Relaxed point defects in MnCo4Al5 (P4/m)

Each is one defect in a periodic cell, named by the atoms that it adds and removes. Nearby atoms may have rearranged, and its site needn't be the most stable one. Unless it was free, the lattice is the bulk crystal's, which may come from another functional.

One Mn vacancy (Al40Co32Mn7, net moment 8.4 μB), relaxed in r2SCAN:
79
Lattice="6.4036 6.4036 -5.8011 6.4036 -6.4036 -5.8011 -6.4036 -6.4036 -5.8011" pbc="T T T"
Co 3.938 -7.682 -14.521
Co 5.125 -3.938 -14.521
Al 3.2 -9.602 -13.059
Al 2.04 -7.089 -13.058
Al 3.205 -3.2 -13.059
Al 5.718 -2.04 -13.058
Al 4.355 -5.73 -13.046
Al 7.077 -4.355 -13.046
Co 1.28 -8.913 -11.602
Co 3.912 -7.693 -11.602
Co 2.49 -5.139 -11.602
Co 5.115 -3.912 -11.602
Co 1.329 -2.551 -11.602
Co 7.669 -2.49 -11.602
Co 3.894 -1.28 -11.602
Co 10.256 -1.329 -11.602
Al 0.64 -10.849 -10.217
Al 4.355 -5.73 -10.158
Al 7.077 -4.355 -10.158
Al -0.64 -1.958 -10.217
Al 1.958 -0.64 -10.217
Al 10.849 0.64 -10.217
Al 3.2 -9.602 -10.145
Al -0.673 -8.446 -10.145
Al 2.04 -7.089 -10.146
Al 0.673 -4.361 -10.145
Al 3.205 -3.2 -10.145
Al 5.718 -2.04 -10.146
Al 8.446 -0.673 -10.145
Al 4.361 0.673 -10.145
Co 1.277 -8.91 -8.708
Co -2.506 -7.681 -8.695
Co 3.938 -7.682 -8.683
Mn 0 -6.404 -8.702
Co 2.506 -5.126 -8.695
Co -1.277 -3.898 -8.708
Co 5.125 -3.938 -8.683
Co 1.278 -2.466 -8.72
Co 7.681 -2.506 -8.695
Co 3.898 -1.277 -8.708
Mn 6.404 0 -8.702
Co 2.466 1.278 -8.72
Co 8.91 1.277 -8.708
Co 5.126 2.506 -8.695
Mn 0 0 -8.618
Al 2.042 -7.077 -7.258
Al -2.042 -5.73 -7.258
Al 0.686 -4.364 -7.257
Al 3.199 -3.203 -7.258
Al 5.73 -2.042 -7.258
Al 4.364 0.686 -7.257
Al 7.077 2.042 -7.258
Al 3.203 3.199 -7.258
Al -4.445 -7.043 -7.186
Al 4.445 -5.764 -7.186
Al 7.043 -4.445 -7.186
Al -0.674 -2.048 -7.245
Al 2.048 -0.674 -7.245
Al 5.764 4.445 -7.186
Mn 0 -6.404 -5.801
Co -3.853 -5.074 -5.801
Co 2.509 -5.124 -5.801
Co -1.265 -3.914 -5.801
Co 5.074 -3.853 -5.801
Co 1.289 -2.492 -5.801
Co 3.914 -1.265 -5.801
Mn 0 0 -5.801
Mn 6.404 0 -5.801
Co 2.492 1.289 -5.801
Co 5.124 2.509 -5.801
Al -0.674 -2.048 -4.357
Al 2.048 -0.674 -4.357
Al 0.686 -4.364 -4.345
Al 3.199 -3.203 -4.344
Al 4.364 0.686 -4.345
Al 3.203 3.199 -4.344
Mn 0 0 -2.984
Co 1.278 -2.466 -2.882
Co 2.466 1.278 -2.882
